Relaxed structures: Pm-3m BaNbO3(100) on Fm-3m Cu(111)

5 cells of BaNbO3(100) on 15 of Cu(111), with [02-1] along [3-41]; the film is strained by +1.5% and −2.4% in the plane and +0.5% along its normal. The learned potential PET-MAD placed the film on the substrate, for up to three pairs of terminations. DFT then relaxed up to 6 Å on each side of the interface, with the rest of the substrate held and the rest of the film rigid, and the same atoms of each slab alone.

The interface (15 Ba, 90 Cu, 15 Nb and 45 O atoms), relaxed in r2SCAN+rVV10:
165
Lattice="-2.5239 8.7432 0 -8.8338 -2.1858 0 0 0 36" pbc="T T F"
Cu -7.571 -1.462 6.575
Cu -8.833 0.724 6.575
Cu -6.309 0.724 6.575
Cu -3.785 0.724 6.575
Cu -1.261 0.724 6.575
Cu -10.095 2.909 6.575
Cu -7.571 2.909 6.575
Cu -5.047 2.909 6.575
Cu -2.523 2.909 6.575
Cu -8.833 5.095 6.575
Cu -6.309 5.095 6.575
Cu -3.785 5.095 6.575
Cu -7.571 7.281 6.575
Cu -5.047 7.281 6.575
Cu -2.523 7.281 6.575
Cu -8.834 -0.734 8.603
Cu -6.31 -0.734 8.603
Cu -3.786 -0.734 8.603
Cu -7.572 1.452 8.603
Cu -5.048 1.452 8.603
Cu -2.524 1.452 8.603
Cu -8.834 3.638 8.603
Cu -6.31 3.638 8.603
Cu -3.786 3.638 8.603
Cu -1.262 3.638 8.603
Cu -10.096 5.823 8.603
Cu -7.572 5.824 8.603
Cu -5.048 5.824 8.603
Cu -2.524 5.824 8.603
Cu -3.786 8.009 8.603
Cu -8.829 -2.184 10.635
Cu -7.567 0.002 10.635
Cu -5.043 0.002 10.635
Cu -2.519 0.002 10.635
Cu -8.829 2.188 10.635
Cu -6.305 2.188 10.635
Cu -3.781 2.188 10.635
Cu -1.257 2.188 10.635
Cu -10.091 4.374 10.635
Cu -7.567 4.374 10.635
Cu -5.043 4.374 10.635
Cu -2.519 4.374 10.635
Cu -8.829 6.559 10.635
Cu -6.305 6.559 10.635
Cu -3.781 6.559 10.635
Cu -7.57 -1.46 12.67
Cu -8.83 0.742 12.686
Cu -6.308 0.73 12.676
Cu -3.781 0.733 12.663
Cu -1.257 0.727 12.668
Cu -10.083 2.914 12.711
Cu -7.553 2.926 12.694
Cu -5.037 2.93 12.713
Cu -2.519 2.928 12.704
Cu -8.826 5.095 12.677
Cu -6.294 5.092 12.704
Cu -3.772 5.104 12.681
Cu -7.562 7.277 12.673
Cu -5.044 7.278 12.677
Cu -2.509 7.278 12.685
Cu -8.828 -0.721 14.689
Cu -6.293 -0.747 14.685
Cu -3.773 -0.722 14.698
Cu -7.551 1.473 14.717
Cu -5.04 1.45 14.699
Cu -2.511 1.451 14.693
Cu -8.803 3.638 14.74
Cu -10.077 5.824 14.721
Cu -7.573 5.812 14.707
Cu -5.025 5.811 14.736
Cu -2.514 5.816 14.75
Cu -3.778 8 14.685
Cu -6.286 3.644 14.821
Cu -1.251 3.637 14.784
Cu -3.767 3.686 14.768
Cu -7.538 -0.011 16.689
Cu -5.02 -0.021 16.731
Cu -2.497 -0.014 16.748
Cu -3.766 2.203 16.673
Cu -6.316 6.538 16.677
Cu -2.526 8.735 16.697
Cu -6.257 2.132 16.823
Cu -1.245 2.138 16.774
Cu -8.777 2.163 16.797
Cu -10.083 4.343 16.751
Cu -7.595 4.387 16.844
Cu -8.828 6.572 16.764
Cu -3.781 6.576 16.753
Cu -2.483 4.36 16.933
Cu -5.042 4.379 16.953
Nb -6.802 0.275 19.228
Nb -3.786 2.907 19.212
Nb -9.604 3.365 19.227
Nb -6.554 5.974 19.2
Nb -1.004 -0.145 19.291
O -8.34 1.948 19.333
O -2.38 4.332 19.301
O -5.239 4.542 19.283
O -8.112 4.757 19.349
O -5.517 -1.134 19.368
O -8.419 -0.912 19.446
O -2.494 1.498 19.43
O -5.439 1.71 19.394
O -2.244 7.189 19.424
O -5.104 7.397 19.419
O -1.085 -0.045 21.344
Ba -3.975 0.137 21.272
O -6.906 0.384 21.332
Ba -0.941 2.774 21.269
O -3.881 3.007 21.328
Ba -6.747 3.201 21.25
O -9.68 3.449 21.321
Ba -3.725 5.808 21.268
O -6.617 6.059 21.328
Ba -9.507 6.26 21.277
Nb -6.89 0.376 23.34
Nb -3.86 2.995 23.339
Nb -9.665 3.436 23.341
Nb -6.631 6.055 23.335
O -5.498 -1.158 23.37
O -8.4 -0.937 23.383
Nb -1.081 -0.063 23.354
O -2.472 1.468 23.376
O -5.373 1.684 23.38
O -8.274 1.906 23.372
O -2.345 4.308 23.376
O -5.247 4.524 23.377
O -8.148 4.744 23.374
O -2.217 7.149 23.374
O -5.119 7.365 23.381
O -1.08 -0.066 25.408
Ba -3.983 0.152 25.376
O -6.885 0.371 25.408
Ba -0.954 2.775 25.376
O -3.856 2.994 25.408
Ba -6.759 3.212 25.376
O -9.662 3.432 25.408
Ba -3.731 5.835 25.376
O -6.633 6.055 25.408
Ba -9.536 6.273 25.376
O -5.496 -1.157 27.473
O -8.399 -0.94 27.459
Nb -1.08 -0.064 27.465
Nb -6.885 0.373 27.465
O -2.468 1.466 27.473
O -5.37 1.683 27.459
O -8.273 1.903 27.473
Nb -3.856 2.996 27.465
Nb -9.661 3.433 27.465
O -2.341 4.306 27.459
O -5.244 4.526 27.473
O -8.146 4.744 27.459
Nb -6.632 6.056 27.465
O -2.215 7.149 27.473
O -5.118 7.367 27.459
Ba -3.976 0.157 29.412
Ba -0.947 2.78 29.412
Ba -6.752 3.217 29.412
Ba -3.723 5.84 29.412
Ba -9.528 6.277 29.412
O -1.084 -0.068 29.487
O -6.889 0.369 29.487
O -3.86 2.992 29.487
O -9.665 3.429 29.487
O -6.637 6.052 29.487

The strained slab of Pm-3m BaNbO3(100) alone (15 Ba, 15 Nb and 45 O atoms), relaxed in r2SCAN+rVV10:
75
Lattice="-2.5239 8.7432 0 -8.8338 -2.1858 0 0 0 24" pbc="T T F"
O -5.494 -1.163 6.943
O -8.397 -0.945 6.897
O -2.465 1.46 6.943
O -5.368 1.678 6.897
O -8.27 1.897 6.942
O -2.34 4.301 6.897
O -5.242 4.519 6.942
O -8.145 4.738 6.897
O -2.213 7.143 6.942
O -5.116 7.361 6.897
Nb -1.077 -0.071 7
Nb -6.883 0.366 7
Nb -3.854 2.989 7
Nb -9.659 3.426 7
Nb -6.63 6.049 7
O -1.077 -0.072 8.928
Ba -3.981 0.147 8.881
O -6.883 0.366 8.927
Ba -0.952 2.77 8.881
O -3.854 2.989 8.928
Ba -6.757 3.208 8.882
O -9.659 3.426 8.928
Ba -3.728 5.83 8.881
O -6.63 6.049 8.928
Ba -9.533 6.268 8.882
O -5.494 -1.165 10.993
O -8.397 -0.946 10.988
Nb -1.077 -0.072 10.992
Nb -6.882 0.365 10.992
O -2.465 1.458 10.993
O -5.368 1.677 10.988
O -8.27 1.895 10.993
Nb -3.854 2.988 10.992
Nb -9.659 3.425 10.992
O -2.339 4.3 10.988
O -5.242 4.518 10.993
O -8.144 4.737 10.988
Nb -6.63 6.048 10.992
O -2.213 7.141 10.993
O -5.116 7.36 10.989
O -1.077 -0.072 13.043
Ba -3.98 0.146 13.011
O -6.882 0.365 13.043
Ba -0.951 2.769 13.011
O -3.853 2.988 13.043
Ba -6.756 3.206 13.011
O -9.658 3.425 13.043
Ba -3.727 5.829 13.011
O -6.63 6.048 13.043
Ba -9.532 6.266 13.011
O -5.493 -1.163 15.108
O -8.396 -0.946 15.094
Nb -1.077 -0.07 15.1
Nb -6.882 0.367 15.1
O -2.464 1.46 15.108
O -5.367 1.677 15.094
O -8.27 1.897 15.108
Nb -3.853 2.99 15.1
Nb -9.658 3.427 15.1
O -2.338 4.3 15.094
O -5.241 4.52 15.108
O -8.143 4.737 15.094
Nb -6.629 6.05 15.1
O -2.212 7.143 15.108
O -5.114 7.36 15.094
Ba -3.973 0.15 17.047
Ba -0.944 2.773 17.047
Ba -6.749 3.21 17.047
Ba -3.72 5.833 17.047
Ba -9.525 6.271 17.047
O -1.081 -0.075 17.122
O -6.886 0.362 17.122
O -3.857 2.986 17.122
O -9.662 3.423 17.122
O -6.634 6.046 17.122

The interface (15 Ba, 90 Cu, 15 Nb and 45 O atoms), relaxed in r2SCAN+rVV10:
165
Lattice="-2.5239 8.7432 0 -8.8338 -2.1858 0 0 0 38.4" pbc="T T F"
Cu -7.571 -1.462 7.38
Cu -8.833 0.724 7.38
Cu -6.309 0.724 7.38
Cu -3.785 0.724 7.38
Cu -1.261 0.724 7.38
Cu -10.095 2.909 7.38
Cu -7.571 2.909 7.38
Cu -5.047 2.909 7.38
Cu -2.523 2.909 7.38
Cu -8.833 5.095 7.38
Cu -6.309 5.095 7.38
Cu -3.785 5.095 7.38
Cu -7.571 7.281 7.38
Cu -5.047 7.281 7.38
Cu -2.523 7.281 7.38
Cu -8.834 -0.734 9.408
Cu -6.31 -0.734 9.408
Cu -3.786 -0.734 9.408
Cu -7.572 1.452 9.408
Cu -5.048 1.452 9.408
Cu -2.524 1.452 9.408
Cu -8.834 3.638 9.408
Cu -6.31 3.638 9.408
Cu -3.786 3.638 9.408
Cu -1.262 3.638 9.408
Cu -10.096 5.823 9.408
Cu -7.572 5.824 9.408
Cu -5.048 5.824 9.408
Cu -2.524 5.824 9.408
Cu -3.786 8.009 9.408
Cu -8.829 -2.184 11.44
Cu -7.567 0.002 11.44
Cu -5.043 0.002 11.44
Cu -2.519 0.002 11.44
Cu -8.829 2.188 11.44
Cu -6.305 2.188 11.44
Cu -3.781 2.188 11.44
Cu -1.257 2.188 11.44
Cu -10.091 4.374 11.44
Cu -7.567 4.374 11.44
Cu -5.043 4.374 11.44
Cu -2.519 4.374 11.44
Cu -8.829 6.559 11.44
Cu -6.305 6.559 11.44
Cu -3.781 6.559 11.44
Cu -7.57 -1.453 13.485
Cu -8.832 0.734 13.489
Cu -6.306 0.731 13.484
Cu -3.784 0.733 13.487
Cu -1.258 0.731 13.486
Cu -10.095 2.92 13.487
Cu -7.569 2.917 13.485
Cu -5.045 2.92 13.487
Cu -2.521 2.917 13.484
Cu -8.829 5.106 13.485
Cu -6.308 5.104 13.488
Cu -3.782 5.105 13.486
Cu -7.569 7.289 13.489
Cu -5.045 7.291 13.484
Cu -2.522 7.288 13.49
Cu -8.821 -0.726 15.524
Cu -6.3 -0.731 15.523
Cu -3.772 -0.731 15.523
Cu -7.552 1.451 15.522
Cu -5.039 1.461 15.522
Cu -2.51 1.451 15.52
Cu -8.82 3.649 15.513
Cu -6.303 3.635 15.525
Cu -3.765 3.644 15.52
Cu -1.26 3.644 15.524
Cu -10.085 5.828 15.519
Cu -7.558 5.825 15.531
Cu -5.038 5.834 15.516
Cu -2.513 5.821 15.534
Cu -3.775 8.013 15.526
Cu -8.811 2.176 17.521
Cu -5.019 4.362 17.525
Cu -7.542 -0.005 17.592
Cu -5.015 -0.006 17.552
Cu -2.497 -0.008 17.582
Cu -6.284 2.177 17.609
Cu -3.763 2.18 17.555
Cu -1.233 2.183 17.568
Cu -10.067 4.36 17.561
Cu -7.543 4.351 17.59
Cu -2.498 4.362 17.638
Cu -11.333 6.55 17.566
Cu -8.815 6.546 17.564
Cu -6.29 6.547 17.586
Cu -3.767 6.544 17.572
Ba -5.665 -0.961 20.646
Ba -2.637 1.653 20.638
Ba -8.444 2.087 20.639
Ba -5.412 4.712 20.638
Ba -2.381 7.332 20.636
O -8.566 -0.75 20.945
O -5.549 1.875 20.945
O -2.512 4.491 20.942
O -8.31 4.926 20.945
O -5.288 7.553 20.945
Nb -8.568 -0.754 22.821
Nb -5.54 1.871 22.822
Nb -2.511 4.492 22.82
Nb -8.315 4.929 22.82
Nb -5.287 7.552 22.821
O -1.248 0.121 22.918
O -4.153 0.34 22.878
O -7.054 0.558 22.921
O -1.123 2.962 22.881
O -4.025 3.181 22.918
O -6.928 3.4 22.886
O -9.83 3.618 22.917
O -3.899 6.022 22.88
O -6.801 6.241 22.921
O -9.703 6.46 22.879
Ba -5.666 -0.972 24.908
O -8.569 -0.754 24.927
Ba -2.637 1.651 24.909
O -5.539 1.869 24.927
Ba -8.443 2.088 24.908
O -2.511 4.492 24.926
Ba -5.413 4.711 24.908
O -8.317 4.93 24.927
Ba -2.384 7.334 24.908
O -5.287 7.553 24.927
Nb -8.568 -0.754 26.963
O -1.249 0.12 26.974
O -4.152 0.34 26.968
O -7.055 0.557 26.974
Nb -5.54 1.869 26.963
O -1.123 2.963 26.968
O -4.026 3.18 26.974
O -6.928 3.4 26.968
O -9.831 3.618 26.974
Nb -2.511 4.492 26.963
Nb -8.316 4.93 26.963
O -3.899 6.023 26.968
O -6.802 6.24 26.974
O -9.704 6.46 26.968
Nb -5.287 7.553 26.963
O -8.569 -0.756 29.034
O -5.54 1.867 29.034
O -2.512 4.49 29.034
O -8.317 4.928 29.034
O -5.288 7.551 29.034
Ba -5.67 -0.972 29.069
Ba -2.641 1.651 29.069
Ba -8.446 2.088 29.069
Ba -5.417 4.711 29.069
Ba -2.389 7.334 29.069
Nb -8.572 -0.752 30.975
O -4.153 0.342 31.024
Nb -5.544 1.871 30.975
O -1.124 2.965 31.024
O -6.929 3.402 31.024
Nb -2.515 4.494 30.975
Nb -8.32 4.931 30.975
O -3.901 6.025 31.024
O -9.706 6.462 31.024
Nb -5.291 7.554 30.975
O -1.252 0.121 31.073
O -7.057 0.559 31.073
O -4.029 3.182 31.073
O -9.834 3.619 31.073
O -6.805 6.242 31.073

The strained slab of Pm-3m BaNbO3(100) alone (15 Ba, 15 Nb and 45 O atoms), relaxed in r2SCAN+rVV10:
75
Lattice="-2.5239 8.7432 0 -8.8338 -2.1858 0 0 0 24" pbc="T T F"
Ba -5.664 -0.971 6.925
O -8.573 -0.753 6.926
Ba -2.636 1.652 6.925
O -5.543 1.87 6.926
Ba -8.442 2.09 6.925
O -2.514 4.493 6.926
Ba -5.412 4.712 6.925
O -8.319 4.93 6.925
Ba -2.385 7.336 6.925
O -5.29 7.553 6.926
Nb -8.57 -0.753 8.901
O -1.251 0.121 8.912
O -4.153 0.34 8.899
O -7.056 0.559 8.911
Nb -5.541 1.87 8.901
O -1.124 2.963 8.899
O -4.027 3.182 8.912
O -6.929 3.4 8.899
O -9.832 3.619 8.912
Nb -2.512 4.493 8.901
Nb -8.317 4.93 8.901
O -3.901 6.023 8.899
O -6.803 6.242 8.912
O -9.706 6.461 8.899
Nb -5.289 7.553 8.901
Ba -5.667 -0.971 11.022
O -8.57 -0.753 10.951
Ba -2.639 1.652 11.022
O -5.542 1.87 10.951
Ba -8.444 2.089 11.022
O -2.513 4.493 10.951
Ba -5.415 4.712 11.022
O -8.318 4.931 10.951
Ba -2.386 7.335 11.022
O -5.289 7.553 10.951
Nb -8.57 -0.753 13.012
O -1.251 0.121 13.022
O -4.153 0.341 13.016
O -7.056 0.558 13.022
Nb -5.541 1.87 13.012
O -1.125 2.964 13.016
O -4.027 3.181 13.022
O -6.93 3.401 13.016
O -9.832 3.619 13.022
Nb -2.512 4.493 13.012
Nb -8.317 4.93 13.012
O -3.901 6.024 13.016
O -6.804 6.241 13.022
O -9.706 6.461 13.016
Nb -5.289 7.553 13.012
Ba -5.671 -0.971 15.117
O -8.571 -0.755 15.082
Ba -2.642 1.652 15.117
O -5.542 1.868 15.082
Ba -8.447 2.089 15.117
O -2.513 4.491 15.082
Ba -5.419 4.712 15.117
O -8.318 4.928 15.082
Ba -2.39 7.335 15.117
O -5.29 7.551 15.082
Nb -8.574 -0.751 17.023
Nb -5.545 1.872 17.023
Nb -2.516 4.495 17.023
Nb -8.321 4.932 17.023
Nb -5.293 7.555 17.023
O -1.254 0.122 17.121
O -4.155 0.343 17.072
O -7.059 0.559 17.121
O -1.126 2.966 17.072
O -4.03 3.183 17.121
O -6.931 3.403 17.072
O -9.835 3.62 17.121
O -3.902 6.026 17.072
O -6.806 6.243 17.121
O -9.707 6.463 17.072
